Relaxed point defects in PtB (R-3m)

Each is one defect in a periodic cell, named by the atoms that it adds and removes. Nearby atoms may have rearranged, and its site needn't be the most stable one. Unless it was free, the lattice is the bulk crystal's, which may come from another functional.

Sn in place of one B atom (B35Pt36Sn), relaxed in r2SCAN:
72
Lattice="7.6975 0.8888 5.6706 3.079 7.1106 -5.6706 0 8.8883 5.6706" pbc="T T T"
Pt 4.657 7.991 -4.005
Pt 6.168 7.124 -1.691
Pt 4.634 9.775 -1.659
Pt 1.546 4.44 -1.648
Pt 3.013 12.419 -1.56
Pt 3.078 7.118 -1.445
B 1.433 6.171 -0.458
B 4.73 6.18 -0.466
B 7.723 6.231 -0.532
B 6.173 8.888 -0.526
B 3.073 9.011 -0.465
B 4.636 11.582 -0.527
B 3.081 14.238 -0.51
B 3.086 3.618 -0.437
B 6.275 7.1 0.433
B 9.325 7.146 0.432
B 6.213 12.493 0.404
B 1.497 4.372 0.49
B 4.679 4.381 0.455
B 7.711 9.764 0.471
B 4.672 9.874 0.462
B 3.066 12.474 0.548
Sn 3.08 7.107 1.234
Pt 6.209 3.41 1.635
Pt 7.874 6.235 1.627
Pt 6.163 8.873 1.601
Pt 7.678 11.536 1.618
Pt 4.71 11.691 1.627
Pt 6.144 14.243 1.592
Pt 3.102 3.61 1.676
Pt 9.244 8.895 1.653
Pt 3.126 14.258 1.656
Pt 5.152 5.942 1.786
Pt 1 5.952 1.787
Pt 3.077 9.486 1.775
Pt 4.652 8.042 3.937
Pt 4.654 2.647 4.006
Pt 7.7 2.655 3.994
Pt 3.108 5.294 3.969
Pt 1.501 8.039 3.98
Pt 7.705 7.999 3.976
Pt 6.152 10.677 3.968
Pt 9.217 10.664 4.003
Pt 4.609 13.34 3.998
Pt 7.672 13.34 3.983
Pt 6.244 5.283 4.09
Pt 3.068 10.75 4.092
B 4.644 4.429 5.145
B 3.08 7.126 5.072
B 6.13 7.106 5.125
B 4.612 9.794 5.139
B 7.679 9.762 5.139
B 6.184 1.754 5.168
B 7.739 4.382 5.232
B 1.543 9.787 5.181
B 6.156 12.424 5.152
B 9.163 12.441 5.201
B 4.551 8.023 6.045
B 7.725 2.594 6.127
B 1.551 8.026 6.107
B 7.572 7.976 6.097
B 6.153 10.591 6.091
B 9.175 10.747 6.13
B 7.66 13.344 6.112
B 6.171 5.285 6.202
B 3.083 10.719 6.203
Pt 5.976 7.099 7.285
Pt 7.69 9.738 7.28
Pt 4.605 9.755 7.288
Pt 9.155 12.559 7.346
Pt 7.658 4.291 7.365
Pt 6.16 8.884 9.642
